Relaxed structures: Fm-3m Xe(111) on I41/a BaAu2O4(110)

8 cells of Xe(111) on 3 of BaAu2O4(110), with [10-1] along [1-10]; the film is strained by +5.0% and +2.9% in the plane and −1.6% along its normal. The learned potential PET-MAD placed the film on the substrate, for up to three pairs of terminations. DFT then relaxed up to 6 Å on each side of the interface, with the rest of the substrate held and the rest of the film rigid, and the same atoms of each slab alone.

The interface (Au48Ba24O96Xe48), relaxed in r2SCAN+rVV10:
216
Lattice="6.0173 6.8096 0 -14.568 6.8096 0 0 0 51.84" pbc="T T F"
Au -10.605 5.536 6.805
Au -3.743 5.536 6.805
Au 3.119 5.536 6.805
O -9.801 7.416 6.907
O -2.939 7.416 6.907
O 3.922 7.416 6.907
O -3.2 3.666 7.037
O -10.906 10.476 7.037
O -4.045 10.476 7.037
Ba -0.747 3.21 7.435
Ba -8.453 10.02 7.435
Ba -1.591 10.02 7.435
O -5.35 4.972 7.911
O 1.512 4.972 7.911
O -6.194 11.781 7.911
O -7.775 5.922 8.087
O -0.913 5.922 8.087
O -8.62 12.731 8.087
Au -12.914 6.715 8.663
Au -6.052 6.715 8.663
Au 0.81 6.715 8.663
Au -9.423 6.786 8.812
Au -2.561 6.786 8.812
Au 4.301 6.786 8.812
O 0.833 1.652 9.217
O -6.873 8.461 9.217
O -0.011 8.461 9.217
O -11.202 7.506 9.435
O -4.34 7.506 9.435
O 2.521 7.506 9.435
Ba -3.934 3.365 9.687
Ba 2.927 3.365 9.687
Ba -4.779 10.174 9.687
O -1.134 3.297 10.155
O -8.84 10.106 10.155
O -1.978 10.106 10.155
O -9.321 5.716 10.52
O -2.459 5.716 10.52
O 4.402 5.716 10.52
Au -0.221 1.679 10.934
Au -7.927 8.489 10.934
Au -1.065 8.489 10.934
Au -7.499 5.074 10.979
Au -0.637 5.074 10.979
Au -8.344 11.883 10.979
O -5.667 4.465 11.513
O 1.195 4.465 11.513
O -6.511 11.274 11.513
O -13.857 6.878 11.707
O -6.995 6.878 11.707
O -0.133 6.878 11.707
Ba -11.137 6.81 12.079
Ba -4.275 6.81 12.079
Ba 2.586 6.81 12.079
O -3.855 2.678 12.464
O -11.561 9.487 12.464
O -4.699 9.487 12.464
O -1.312 1.673 12.625
O -9.018 8.483 12.625
O -2.156 8.483 12.625
Au -5.569 3.405 13.215
Au -2.138 3.405 13.215
Au 1.293 3.405 13.215
Au -9.844 10.214 13.215
Au -6.413 10.214 13.215
Au -2.982 10.214 13.215
O -9.826 5.136 13.805
O -2.964 5.136 13.805
O 3.898 5.136 13.805
O -7.282 4.132 13.965
O -0.42 4.132 13.965
O -8.127 10.942 13.965
Ba 0 0 14.351
Ba -7.706 6.81 14.351
Ba -0.844 6.81 14.351
O -11.859 6.718 14.736
O -4.997 6.718 14.736
O 1.865 6.718 14.736
O 1.4 2.309 14.897
O -6.306 9.119 14.897
O 0.555 9.119 14.897
Au -3.642 1.702 15.487
Au -10.926 5.107 15.487
Au -4.064 5.107 15.487
Au 2.798 5.107 15.487
Au -11.348 8.512 15.487
Au -4.486 8.512 15.487
O -1.822 1.096 16.076
O -9.528 7.905 16.076
O -2.666 7.905 16.076
O -3.132 3.496 16.237
O -10.838 10.306 16.237
O -3.976 10.306 16.237
Ba -7.284 3.405 16.623
Ba -0.422 3.405 16.623
Ba -8.128 10.214 16.623
O -7.708 6.082 17.008
O -0.846 6.082 17.008
O -8.553 12.892 17.008
O -5.165 5.078 17.169
O 1.697 5.078 17.169
O -6.009 11.888 17.169
Au -12.853 6.81 17.759
Au -9.422 6.81 17.759
Au -5.991 6.81 17.759
Au -2.56 6.81 17.759
Au 0.871 6.81 17.759
Au 4.302 6.81 17.759
O 0.889 1.732 18.348
O -6.817 8.541 18.348
O 0.045 8.541 18.348
O -11.135 7.537 18.509
O -4.273 7.537 18.509
O 2.588 7.537 18.509
Ba -3.856 3.424 18.901
Ba -11.555 10.212 18.893
Ba -4.684 10.215 18.895
O -1.133 3.305 19.27
O -8.827 10.14 19.273
O -1.955 10.137 19.279
O -9.305 5.718 19.428
O -2.456 5.717 19.426
O 4.419 5.71 19.423
Au -0.208 1.69 20.036
Au -7.493 5.121 20.041
Au -0.652 5.107 20.029
Au -7.915 8.531 20.04
Au -1.059 8.513 20.043
Au -8.33 11.935 20.023
O 1.162 4.516 20.623
O -6.511 11.349 20.606
O -5.683 4.531 20.665
O -13.853 6.901 20.812
O -7.022 6.914 20.816
O -0.194 6.885 20.842
Ba 2.564 6.798 21.075
Ba -11.091 6.817 21.164
Ba -4.301 6.823 21.175
O -3.867 2.637 21.51
O -11.553 9.533 21.541
O -4.687 9.56 21.562
O -1.312 1.626 21.706
O -9.006 8.537 21.723
O -2.17 8.505 21.704
Au -2.15 3.383 22.231
Au -5.574 3.356 22.277
Au 1.276 3.404 22.268
Au -9.836 10.29 22.28
Au -6.407 10.274 22.279
Au -2.957 10.281 22.287
O -2.996 5.092 22.582
O 3.872 5.199 22.635
O -9.781 5.202 22.711
O -7.245 4.126 23.037
O -0.447 4.126 22.969
O -8.116 11.036 22.973
Ba -7.776 6.743 23.437
Ba -1.253 6.683 23.432
Ba 5.837 6.759 23.457
O 1.412 2.195 23.819
O -4.051 7.182 23.849
O 0.504 8.845 23.754
O -6.366 9.133 23.892
Au 2.067 7.796 24.145
Au -11.472 8.198 24.298
O 3.504 6.667 24.528
Au -4.535 8.832 24.607
O -9.903 7.309 24.763
Xe -4.871 11.243 26.015
Xe 0.865 4.783 26.385
Xe -9.303 10.856 26.476
Xe -3.506 5.127 26.62
Xe -1.273 9.14 26.628
Xe -7.31 7.048 27.182
Xe -1.985 1.367 27.384
Xe -12.493 7.691 27.69
Xe -5.866 4.935 30.537
Xe -3.036 8.346 30.486
Xe 2.919 3.511 30.646
Xe -1.48 4.165 30.556
Xe -10.173 5.843 30.596
Xe 1.338 7.571 30.562
Xe -7.312 9.434 30.583
Xe 5.796 6.69 30.843
Xe 0.414 2.46 34.103
Xe -3.98 3.311 34.103
Xe -8.374 4.162 34.103
Xe 3.423 5.864 34.103
Xe -0.972 6.716 34.103
Xe -5.366 7.567 34.103
Xe -9.76 8.418 34.103
Xe -6.751 11.823 34.103
Xe -2.054 1.608 37.581
Xe 0.955 5.013 37.581
Xe -3.439 5.864 37.581
Xe -7.833 6.716 37.581
Xe -12.228 7.567 37.581
Xe -0.431 9.269 37.581
Xe -4.825 10.12 37.581
Xe -9.219 10.972 37.581
Xe -1.46 4.111 41.142
Xe -5.854 4.962 41.142
Xe -10.248 5.813 41.142
Xe 1.548 7.516 41.142
Xe -2.846 8.367 41.142
Xe -7.24 9.218 41.142
Xe -11.634 10.069 41.142
Xe -8.625 13.474 41.142
Xe 0.436 2.396 44.7
Xe -3.959 3.247 44.7
Xe -8.353 4.099 44.7
Xe 3.444 5.801 44.7
Xe -0.95 6.652 44.7
Xe -5.344 7.503 44.7
Xe -9.738 8.355 44.7
Xe -6.73 11.759 44.7

The strained slab of Fm-3m Xe(111) alone (Xe48), relaxed in r2SCAN+rVV10:
48
Lattice="6.0173 6.8096 0 -14.568 6.8096 0 0 0 30.72" pbc="T T F"
Xe -2.06 1.665 6.525
Xe 0.948 5.071 6.519
Xe -3.455 5.905 6.511
Xe -7.841 6.775 6.519
Xe -12.23 7.618 6.511
Xe -0.433 9.325 6.509
Xe -4.828 10.173 6.505
Xe -9.235 11.02 6.515
Xe 2.943 3.369 10.06
Xe -1.453 4.225 10.084
Xe -5.852 5.076 10.068
Xe -10.251 5.926 10.075
Xe 5.953 6.773 10.082
Xe 1.551 7.63 10.077
Xe -2.855 8.487 10.072
Xe -7.234 9.343 10.069
Xe 0.547 2.467 13.618
Xe -3.847 3.318 13.618
Xe -8.241 4.17 13.618
Xe 3.556 5.872 13.618
Xe -0.839 6.723 13.618
Xe -5.233 7.574 13.618
Xe -9.627 8.425 13.618
Xe -6.618 11.83 13.618
Xe -1.921 1.616 17.095
Xe 1.088 5.021 17.095
Xe -3.306 5.872 17.095
Xe -7.7 6.723 17.095
Xe -12.095 7.574 17.095
Xe -0.298 9.277 17.095
Xe -4.692 10.128 17.095
Xe -9.086 10.979 17.095
Xe -1.327 4.118 20.656
Xe -5.721 4.97 20.656
Xe -10.115 5.821 20.656
Xe 1.682 7.523 20.656
Xe -2.712 8.374 20.656
Xe -7.107 9.226 20.656
Xe -11.501 10.077 20.656
Xe -8.492 13.482 20.656
Xe 0.569 2.404 24.215
Xe -3.826 3.255 24.215
Xe -8.22 4.106 24.215
Xe 3.577 5.808 24.215
Xe -0.817 6.66 24.215
Xe -5.211 7.511 24.215
Xe -9.605 8.362 24.215
Xe -6.597 11.767 24.215
